Relaxed structures from a DFT study of CH3I adsorbed on Mo(110)

They can include metastable forms and reference structures, such as a clean host or a free molecule. Learned potentials proposed many of the starting structures, and made any amorphous part.

A slab (CH3IMo64), relaxed in rev-vdW-DF2 with the first 32 atoms held:
69
Lattice="10.9074 0 0 -3.6358 10.2836 0 0 0 25" pbc="T T F"
Mo 0 0 6
Mo 2.727 0 6
Mo 5.454 0 6
Mo 8.181 0 6
Mo -0.909 2.571 6
Mo 1.818 2.571 6
Mo 4.545 2.571 6
Mo 7.272 2.571 6
Mo -1.818 5.142 6
Mo 0.909 5.142 6
Mo 3.636 5.142 6
Mo 6.363 5.142 6
Mo -2.727 7.713 6
Mo 0 7.713 6
Mo 2.727 7.713 6
Mo 5.454 7.713 6
Mo 0.909 1.285 8.226
Mo 3.636 1.285 8.226
Mo 6.363 1.285 8.226
Mo 9.089 1.285 8.226
Mo 0 3.856 8.226
Mo 2.727 3.856 8.226
Mo 5.454 3.856 8.226
Mo 8.181 3.856 8.226
Mo -0.909 6.427 8.226
Mo 1.818 6.427 8.226
Mo 4.545 6.427 8.226
Mo 7.272 6.427 8.226
Mo -1.818 8.998 8.226
Mo 0.909 8.998 8.226
Mo 3.636 8.998 8.226
Mo 6.363 8.998 8.226
Mo 2.726 0.015 10.451
Mo -0.907 2.569 10.46
Mo 1.816 2.572 10.459
Mo 4.545 2.57 10.465
Mo 7.27 2.572 10.467
Mo 0.904 5.143 10.461
Mo 3.635 5.142 10.46
Mo 6.358 5.14 10.461
Mo 9.088 5.13 10.459
Mo -2.721 7.711 10.474
Mo -0.01 7.713 10.477
Mo 2.731 7.71 10.452
Mo 5.451 7.714 10.455
Mo -3.63 10.28 10.463
Mo 1.818 10.282 10.467
Mo 4.546 10.282 10.461
Mo 0.916 1.28 12.604
Mo 3.63 1.3 12.599
Mo 6.362 1.292 12.607
Mo 9.088 1.284 12.599
Mo 8.187 3.843 12.603
Mo -0.004 3.86 12.606
Mo 2.73 3.854 12.598
Mo 5.455 3.853 12.604
Mo 1.838 6.429 12.604
Mo 4.535 6.429 12.608
Mo 7.231 6.411 12.57
Mo 0.94 9.008 12.566
Mo 3.649 8.993 12.605
Mo 6.338 8.996 12.608
Mo -0.851 6.386 12.655
Mo -1.862 9.033 12.652
I -1.616 7.642 15.065
H 1.049 8.104 15.526
C 0.215 8.278 16.217
H 0.066 9.337 16.447
H 0.26 7.643 17.107

A slab (CH3IMo64), relaxed in rev-vdW-DF2 with the first 32 atoms held:
69
Lattice="10.9074 0 0 -3.6358 10.2836 0 0 0 25" pbc="T T F"
Mo 0 0 6
Mo 2.727 0 6
Mo 5.454 0 6
Mo 8.181 0 6
Mo -0.909 2.571 6
Mo 1.818 2.571 6
Mo 4.545 2.571 6
Mo 7.272 2.571 6
Mo -1.818 5.142 6
Mo 0.909 5.142 6
Mo 3.636 5.142 6
Mo 6.363 5.142 6
Mo -2.727 7.713 6
Mo 0 7.713 6
Mo 2.727 7.713 6
Mo 5.454 7.713 6
Mo 0.909 1.285 8.226
Mo 3.636 1.285 8.226
Mo 6.363 1.285 8.226
Mo 9.089 1.285 8.226
Mo 0 3.856 8.226
Mo 2.727 3.856 8.226
Mo 5.454 3.856 8.226
Mo 8.181 3.856 8.226
Mo -0.909 6.427 8.226
Mo 1.818 6.427 8.226
Mo 4.545 6.427 8.226
Mo 7.272 6.427 8.226
Mo -1.818 8.998 8.226
Mo 0.909 8.998 8.226
Mo 3.636 8.998 8.226
Mo 6.363 8.998 8.226
Mo 3.644 5.155 10.449
Mo 7.262 10.271 10.449
Mo 2.724 0.002 10.471
Mo 5.448 0.004 10.46
Mo 8.179 0.001 10.462
Mo -0.907 2.568 10.462
Mo 1.817 2.572 10.464
Mo 4.542 2.573 10.471
Mo 7.274 2.569 10.456
Mo -1.814 5.139 10.461
Mo 0.912 5.141 10.462
Mo 6.365 5.141 10.465
Mo -2.725 7.711 10.465
Mo 0.002 7.711 10.456
Mo 2.725 7.714 10.462
Mo 5.454 7.712 10.466
Mo 3.69 1.247 12.624
Mo 0.877 1.289 12.618
Mo 6.366 1.29 12.606
Mo 9.087 1.29 12.604
Mo -0.031 3.878 12.612
Mo 2.712 3.885 12.618
Mo 5.476 3.858 12.589
Mo 8.186 3.852 12.605
Mo -0.904 6.423 12.605
Mo 1.813 6.427 12.604
Mo 4.546 6.432 12.6
Mo 7.27 6.428 12.601
Mo -1.812 8.976 12.589
Mo 0.906 8.993 12.606
Mo 3.635 8.998 12.597
Mo 6.359 8.995 12.6
I 2.119 2.35 14.954
H 3.588 0.155 15.961
H 4.651 1.641 15.988
C 3.685 1.204 16.256
H 3.375 1.409 17.285

A slab (CH3IMo64), relaxed in rev-vdW-DF2 with the first 32 atoms held:
69
Lattice="10.9074 0 0 -3.6358 10.2836 0 0 0 25" pbc="T T F"
Mo 0 0 6
Mo 2.727 0 6
Mo 5.454 0 6
Mo 8.181 0 6
Mo -0.909 2.571 6
Mo 1.818 2.571 6
Mo 4.545 2.571 6
Mo 7.272 2.571 6
Mo -1.818 5.142 6
Mo 0.909 5.142 6
Mo 3.636 5.142 6
Mo 6.363 5.142 6
Mo -2.727 7.713 6
Mo 0 7.713 6
Mo 2.727 7.713 6
Mo 5.454 7.713 6
Mo 0.909 1.285 8.226
Mo 3.636 1.285 8.226
Mo 6.363 1.285 8.226
Mo 9.089 1.285 8.226
Mo 0 3.856 8.226
Mo 2.727 3.856 8.226
Mo 5.454 3.856 8.226
Mo 8.181 3.856 8.226
Mo -0.909 6.427 8.226
Mo 1.818 6.427 8.226
Mo 4.545 6.427 8.226
Mo 7.272 6.427 8.226
Mo -1.818 8.998 8.226
Mo 0.909 8.998 8.226
Mo 3.636 8.998 8.226
Mo 6.363 8.998 8.226
Mo 2.725 0.002 10.46
Mo 5.455 -0.001 10.467
Mo 8.181 0.002 10.465
Mo 1.812 2.575 10.464
Mo 4.543 2.572 10.461
Mo 7.271 2.572 10.467
Mo 9.999 2.556 10.452
Mo -1.808 5.142 10.477
Mo 0.903 5.144 10.475
Mo 3.638 5.141 10.455
Mo 6.359 5.145 10.452
Mo -2.722 7.712 10.461
Mo 0.002 7.724 10.458
Mo 2.731 7.714 10.461
Mo 5.454 7.712 10.46
Mo -3.634 10.282 10.46
Mo 0.902 1.29 12.604
Mo 3.638 1.287 12.599
Mo 6.364 1.279 12.607
Mo 9.095 1.271 12.599
Mo 8.149 3.846 12.566
Mo 2.752 3.859 12.607
Mo 5.441 3.862 12.605
Mo 1.858 6.443 12.57
Mo 4.554 6.425 12.608
Mo 7.251 6.426 12.603
Mo -1.814 8.995 12.606
Mo 0.903 9.012 12.603
Mo 3.635 9.002 12.604
Mo 6.359 9 12.598
Mo 0.044 3.823 12.652
Mo -0.967 6.468 12.654
I -0.205 5.213 15.066
H 8.035 4.747 15.52
C 8.867 4.58 16.213
H 9.019 3.524 16.453
H 8.816 5.221 17.099
